Relaxed point defects in CeMn2Ge4O12 (P4/nbm)

Each is one defect in a periodic cell, named by the atoms that it adds and removes. Nearby atoms may have rearranged, and its site needn't be the most stable one. Unless it was free, the lattice is the bulk crystal's, which may come from another functional.

One interstitial Cl atom (Ce4ClGe16Mn8O48, net moment 1 μB), relaxed in r2SCAN+U with the lattice free:
77
Lattice="-0.0288 -0.0298 9.8515 0.0186 9.8831 -0.0298 -9.8836 -0.0186 0.0287" pbc="T T T"
Mn -4.979 4.977 0.044
Mn -9.825 9.823 0.042
O -8.347 4.439 1.114
O -3.23 5.619 1.119
O -0.479 6.474 1.084
O -1.673 9.153 1.138
O -6.598 0.568 1.198
O -9.206 1.684 1.151
O -5.672 3.242 1.165
O -4.35 8.225 1.171
O -3.626 1.312 1.611
O -1.354 3.583 1.589
O -6.206 6.182 1.609
O -8.62 8.595 1.608
Ge -2.486 0.199 2.429
Ge -0.247 2.443 2.407
Ge -4.74 2.451 2.428
Ge -2.494 4.691 2.405
Ge -7.439 5.182 2.443
Ge -9.621 7.363 2.443
Ge -5.181 7.405 2.46
Ge -7.398 9.621 2.459
O -1.009 0.975 3.032
O -3.973 3.939 3.014
O -8.573 6.229 3.311
O -6.254 8.549 3.29
O -1.649 5.554 3.648
O -8.244 0.607 3.742
O -5.605 1.625 3.682
O -9.269 3.27 3.678
O -6.647 4.268 3.68
O -4.312 6.579 3.714
O -0.651 8.174 3.65
O -3.294 9.218 3.654
Cl -2.557 2.407 4.733
Mn -0.099 0.07 4.86
Ce -7.431 2.449 4.921
Mn -4.858 4.829 4.857
Ce -2.471 7.391 4.892
Mn -4.807 0.131 4.995
Mn -0.114 4.824 4.951
O -6.601 0.621 6.121
O -5.576 3.278 6.143
O -8.254 4.274 6.141
O -0.644 6.568 6.111
O -4.297 8.221 6.093
O -1.641 9.248 6.112
O -9.262 1.644 6.2
O -3.273 5.561 6.173
O -6.235 6.206 6.504
O -8.596 8.566 6.503
O -1.145 3.791 6.664
O -3.849 1.088 6.76
Ge -5.176 7.381 7.327
Ge -7.42 9.625 7.327
Ge -2.471 0.199 7.429
Ge -4.738 2.466 7.428
Ge -0.253 2.474 7.429
Ge -2.462 4.683 7.428
Ge -7.402 5.166 7.361
Ge -9.636 7.398 7.36
O -1.324 1.304 8.249
O -3.633 3.613 8.248
O -8.601 6.2 8.214
O -6.219 8.583 8.174
O -8.283 0.599 8.623
O -6.597 4.298 8.632
O -4.319 6.538 8.595
O -0.621 8.224 8.602
O -5.627 1.642 8.681
O -1.549 5.463 8.737
O -3.275 9.194 8.654
O -9.358 3.368 8.767
Ce -7.431 2.408 9.84
Mn -9.867 4.934 9.832
Ce -2.51 7.39 9.81
Mn -5.007 9.795 9.767
